Relaxed structures: P63/mmc Hf(0001) on Ia-3 Dy2O3(110)

18 cells of Hf(0001) on 2 of Dy2O3(110), with [11-20] along [1-1-1]; the film is strained by +4.4% and −4.1% in the plane and −0.6% along its normal. The learned potential PET-MAD placed the film on the substrate, for up to three pairs of terminations. DFT then relaxed up to 6 Å on each side of the interface, with the rest of the substrate held and the rest of the film rigid, and the same atoms of each slab alone.

The interface (Dy80Hf90O120), relaxed in r2SCAN+rVV10:
290
Lattice="9.1537 0 0 3.0512 17.2604 0 0 0 43.2" pbc="T T F"
O 5.145 0.819 6.835
O 5.414 7.994 6.846
O 2.094 9.449 6.835
O 11.516 16.624 6.846
Dy 1.732 5.115 6.878
O 3.921 5.131 6.917
Dy 7.834 13.746 6.878
O 10.023 13.761 6.917
O 8.72 5.513 7.043
O 5.668 14.143 7.043
Dy 4.372 2.923 7.08
Dy 7.404 7.255 7.096
Dy 10.474 11.553 7.08
Dy 4.353 15.885 7.096
O 2.042 3.065 7.167
O 6.482 3.267 7.231
O 8.145 11.695 7.167
O 3.431 11.897 7.231
Dy 7.298 1.181 7.256
Dy 4.247 9.812 7.256
Dy 4.388 6.594 8.46
O 8.396 8.537 8.465
Dy 10.49 15.224 8.46
O 5.345 17.167 8.465
O 2.034 6.392 8.591
O 8.136 15.023 8.591
O 8.664 2.267 8.749
Dy 7.659 4.277 8.715
O 5.612 10.897 8.749
Dy 4.607 12.907 8.715
Dy 10.652 8.612 8.781
Dy 7.601 17.242 8.781
O 6.594 6.322 8.868
O 3.543 14.952 8.868
O 6.784 0.093 9.116
Dy 1.683 2.012 9.067
O 4.015 2.174 9.107
O 3.733 8.723 9.116
Dy 7.786 10.642 9.067
O 10.118 10.804 9.107
O 6.587 3.245 10.53
O 4.064 5.603 10.507
Dy 7.825 7.393 10.482
O 3.535 11.875 10.53
O 10.166 14.234 10.507
Dy 4.774 16.023 10.482
O 8.679 5.253 10.613
O 5.628 13.883 10.613
Dy 7.806 1.363 10.693
Dy 1.725 5.671 10.709
Dy 4.755 9.993 10.693
Dy 7.827 14.301 10.709
O 2.048 3.466 10.778
O 8.15 12.096 10.778
O 0.847 0.788 10.869
Dy 4.392 3.39 10.931
O 9.987 7.826 10.852
O 6.949 9.418 10.869
Dy 10.495 12.021 10.931
O 6.936 16.456 10.852
O 3.904 8.624 12.244
O 10.006 17.254 12.244
Dy 7.431 4.454 12.323
O 6.83 6.708 12.332
Dy 4.38 13.084 12.323
O 3.779 15.338 12.332
O 3.779 1.839 12.475
O 9.881 10.47 12.475
Dy 1.526 2.158 12.564
Dy 4.577 6.473 12.564
Dy 7.628 10.788 12.564
Dy 10.679 15.103 12.564
O 8.427 2.476 12.652
O 5.375 11.106 12.652
O 2.324 6.237 12.795
Dy 1.722 8.491 12.804
O 8.427 14.867 12.795
Dy 7.825 17.121 12.804
O 5.25 4.321 12.883
O 11.353 12.951 12.883
Dy 7.825 0.94 14.191
Dy 4.774 9.57 14.191
O 2.199 3.51 14.267
O 8.301 5.114 14.277
O 8.301 12.14 14.267
O 5.25 13.744 14.277
O 0.997 0.856 14.355
Dy 4.38 2.958 14.432
Dy 7.431 7.273 14.432
O 7.099 9.486 14.355
Dy 10.483 11.589 14.432
Dy 4.38 15.904 14.432
O 9.629 7.698 14.509
O 6.577 16.328 14.509
O 5.628 1.086 14.597
O 5.106 7.374 14.587
O 2.576 9.716 14.597
O 11.208 16.004 14.587
Dy 1.329 5.533 14.673
Dy 7.431 14.163 14.673
O 5.375 4.233 15.981
O 2.324 12.863 15.981
O 8.157 2.113 16.069
Dy 1.329 2.297 16.06
O 5.106 10.743 16.069
Dy 7.431 10.927 16.06
O 2.576 6.612 16.212
O 8.679 15.242 16.212
Dy 4.577 0 16.301
Dy 7.628 4.315 16.301
Dy 1.526 8.63 16.301
Dy 4.577 12.945 16.301
O 3.526 2.018 16.389
O 9.629 10.648 16.389
Dy 4.774 6.334 16.541
O 7.099 6.518 16.532
Dy 10.876 14.964 16.541
O 4.048 15.148 16.532
O 9.881 4.397 16.62
O 6.83 13.028 16.62
Dy 4.774 3.097 17.928
Dy 10.876 11.727 17.928
O 0.997 1.256 18.014
O 9.629 7.545 18.004
O 7.099 9.887 18.014
O 6.577 16.175 18.004
O 5.628 0.932 18.092
O 2.576 9.563 18.092
Dy 7.825 1.357 18.169
Dy 1.722 5.672 18.169
O 5.106 7.774 18.246
Dy 4.774 9.987 18.169
Dy 7.825 14.302 18.169
O 11.208 16.404 18.246
O 6.955 3.516 18.324
O 3.904 5.12 18.334
O 3.904 12.146 18.324
O 10.006 13.75 18.334
Dy 7.431 7.691 18.41
Dy 4.38 16.321 18.41
O 0.856 4.28 19.672
O 6.904 12.952 19.724
Dy 4.404 0.133 19.783
O 3.804 2.364 19.806
Dy 10.487 8.783 19.836
O 9.88 11.029 19.836
O 3.755 14.805 19.935
Dy 1.537 2.156 20.033
O 6.819 6.179 19.985
Dy 4.579 6.492 20.023
O 2.36 6.819 20.029
Dy 7.639 10.802 19.999
Dy 10.654 15.098 20.039
O 8.401 15.399 20.138
Dy 7.841 4.162 20.224
O 8.45 1.849 20.316
O 5.343 10.531 20.316
Dy 4.734 12.834 20.265
O 5.264 17.252 20.317
O 8.293 8.634 20.47
Dy 1.795 5.282 21.584
O 5.298 0.728 21.744
O 4.122 5.095 21.705
Dy 7.762 13.873 21.7
O 2.185 9.519 21.834
O 10.067 13.794 21.763
Dy 4.412 16.006 21.847
Dy 4.481 2.934 21.886
O 6.714 3.297 21.949
O 8.754 5.484 21.938
O 5.2 7.827 21.934
O 11.39 16.341 21.887
O 2.091 3.079 22.025
Dy 7.384 7.235 22.013
Dy 10.421 11.625 22.04
O 8.074 11.71 21.981
O 3.509 12.046 21.954
O 5.525 14.106 22.117
Dy 4.324 9.912 22.153
Dy 7.427 1.117 22.291
O 2.284 6.838 22.953
O 2.214 0.052 23.318
Dy 7.963 4.259 23.531
Dy 4.324 6.432 23.48
Dy 10.445 15.084 23.547
Dy 7.486 10.47 23.658
O 8.195 14.836 23.703
Dy 7.453 17.068 23.669
O 6.467 5.796 23.831
O 8.236 8.349 23.799
Dy 10.491 8.553 23.752
Dy 4.466 12.99 23.766
Dy 1.799 2.068 23.944
O 4.204 2.129 23.916
O 8.607 2.139 23.921
O 5.328 10.946 23.887
O 9.738 10.719 23.961
O 9.743 17.117 24.132
O 3.457 14.889 24.895
O 3.245 9.025 25.139
Hf 8.021 14.124 25.697
Hf 4.733 2.491 25.831
Hf 6.369 5.463 25.942
Hf 9.548 11.318 25.93
Hf 8.04 8.045 25.974
Hf 8.148 2.343 26.055
Hf 3.489 16.717 26.149
Hf 3.337 10.885 26.18
Hf 9.55 16.941 26.197
Hf 6.317 11.449 26.338
Hf 4.916 8.181 26.38
Hf 11.131 13.945 26.352
Hf 9.503 5.318 26.454
Hf 5.139 14.222 26.529
Hf 3.408 5.335 26.559
Hf 1.837 8.133 26.686
Hf 6.501 17.003 26.718
Hf 1.876 2.589 26.854
Hf 7.999 9.945 28.616
Hf 7.986 4.155 28.748
Hf 4.89 10.029 28.718
Hf 3.471 12.821 28.705
Hf 9.459 12.872 28.685
Hf 0.267 1.27 28.802
Hf 6.431 1.401 28.752
Hf 4.977 4.245 28.767
Hf 6.494 7.101 28.752
Hf 1.863 10.184 28.774
Hf 6.519 12.994 28.845
Hf 8.058 15.668 28.758
Hf 11.085 15.755 28.763
Hf 3.473 7.215 28.877
Hf 9.418 7.17 28.889
Hf 4.867 15.866 28.884
Hf 3.483 1.519 28.957
Hf 1.854 4.484 28.951
Hf 1.882 2.5 31.299
Hf 4.934 2.5 31.299
Hf 7.985 2.5 31.299
Hf 3.408 5.377 31.299
Hf 6.459 5.377 31.299
Hf 9.51 5.377 31.299
Hf 1.882 8.254 31.299
Hf 4.934 8.254 31.299
Hf 7.985 8.254 31.299
Hf 3.408 11.13 31.299
Hf 6.459 11.13 31.299
Hf 9.51 11.13 31.299
Hf 4.934 14.007 31.299
Hf 7.985 14.007 31.299
Hf 11.036 14.007 31.299
Hf 3.408 16.884 31.299
Hf 6.459 16.884 31.299
Hf 9.51 16.884 31.299
Hf 0.355 1.394 33.851
Hf 3.406 1.394 33.851
Hf 6.458 1.394 33.851
Hf 1.881 4.27 33.851
Hf 4.932 4.27 33.851
Hf 7.983 4.27 33.851
Hf 3.406 7.147 33.851
Hf 6.458 7.147 33.851
Hf 9.509 7.147 33.851
Hf 1.881 10.024 33.851
Hf 4.932 10.024 33.851
Hf 7.983 10.024 33.851
Hf 3.406 12.901 33.851
Hf 6.458 12.901 33.851
Hf 9.509 12.901 33.851
Hf 4.932 15.777 33.851
Hf 7.983 15.777 33.851
Hf 11.034 15.777 33.851
Hf 1.882 2.439 36.256
Hf 4.933 2.439 36.256
Hf 7.984 2.439 36.256
Hf 3.407 5.316 36.256
Hf 6.459 5.316 36.256
Hf 9.51 5.316 36.256
Hf 1.882 8.193 36.256
Hf 4.933 8.193 36.256
Hf 7.984 8.193 36.256
Hf 3.407 11.069 36.256
Hf 6.459 11.069 36.256
Hf 9.51 11.069 36.256
Hf 4.933 13.946 36.256
Hf 7.984 13.946 36.256
Hf 11.035 13.946 36.256
Hf 3.407 16.823 36.256
Hf 6.459 16.823 36.256
Hf 9.51 16.823 36.256

The strained slab of P63/mmc Hf(0001) alone (Hf90), relaxed in r2SCAN+rVV10:
90
Lattice="9.1537 0 0 3.0512 17.2604 0 0 0 23.04" pbc="T T F"
Hf 1.851 2.445 6.609
Hf 4.903 2.445 6.608
Hf 7.954 2.445 6.608
Hf 3.377 5.323 6.609
Hf 6.428 5.32 6.608
Hf 9.48 5.322 6.609
Hf 1.852 8.196 6.607
Hf 4.902 8.198 6.608
Hf 7.954 8.201 6.61
Hf 3.377 11.078 6.61
Hf 6.429 11.073 6.607
Hf 9.479 11.076 6.608
Hf 11.006 13.949 6.607
Hf 4.902 13.954 6.61
Hf 7.955 13.952 6.609
Hf 3.378 16.828 6.608
Hf 6.428 16.828 6.608
Hf 9.479 16.831 6.61
Hf 0.326 1.379 8.965
Hf 3.378 1.38 8.964
Hf 6.428 1.381 8.966
Hf 1.851 4.257 8.965
Hf 4.903 4.257 8.965
Hf 7.954 4.257 8.965
Hf 3.377 7.135 8.966
Hf 6.428 7.132 8.964
Hf 9.48 7.134 8.965
Hf 1.851 10.009 8.963
Hf 4.904 10.011 8.965
Hf 7.954 10.012 8.966
Hf 3.377 12.889 8.966
Hf 6.428 12.886 8.963
Hf 9.48 12.888 8.966
Hf 4.903 15.765 8.966
Hf 7.953 15.764 8.965
Hf 11.005 15.763 8.963
Hf 1.853 2.488 11.52
Hf 4.904 2.488 11.52
Hf 7.955 2.488 11.52
Hf 3.378 5.364 11.52
Hf 6.43 5.364 11.52
Hf 9.481 5.364 11.52
Hf 1.853 8.241 11.52
Hf 4.904 8.241 11.52
Hf 7.955 8.241 11.52
Hf 3.378 11.118 11.52
Hf 6.43 11.118 11.52
Hf 9.481 11.118 11.52
Hf 4.904 13.995 11.52
Hf 7.955 13.995 11.52
Hf 11.007 13.995 11.52
Hf 3.378 16.871 11.52
Hf 6.43 16.871 11.52
Hf 9.481 16.871 11.52
Hf 0.326 1.381 14.072
Hf 3.377 1.381 14.072
Hf 6.428 1.381 14.072
Hf 1.851 4.258 14.072
Hf 4.902 4.258 14.072
Hf 7.954 4.258 14.072
Hf 3.377 7.135 14.072
Hf 6.428 7.135 14.072
Hf 9.479 7.135 14.072
Hf 1.851 10.011 14.072
Hf 4.902 10.011 14.072
Hf 7.954 10.011 14.072
Hf 3.377 12.888 14.072
Hf 6.428 12.888 14.072
Hf 9.479 12.888 14.072
Hf 4.902 15.765 14.072
Hf 7.954 15.765 14.072
Hf 11.005 15.765 14.072
Hf 1.852 2.427 16.477
Hf 4.904 2.427 16.477
Hf 7.955 2.427 16.477
Hf 3.378 5.304 16.477
Hf 6.429 5.304 16.477
Hf 9.48 5.304 16.477
Hf 1.852 8.18 16.477
Hf 4.904 8.18 16.477
Hf 7.955 8.18 16.477
Hf 3.378 11.057 16.477
Hf 6.429 11.057 16.477
Hf 9.48 11.057 16.477
Hf 4.904 13.934 16.477
Hf 7.955 13.934 16.477
Hf 11.006 13.934 16.477
Hf 3.378 16.811 16.477
Hf 6.429 16.811 16.477
Hf 9.48 16.811 16.477
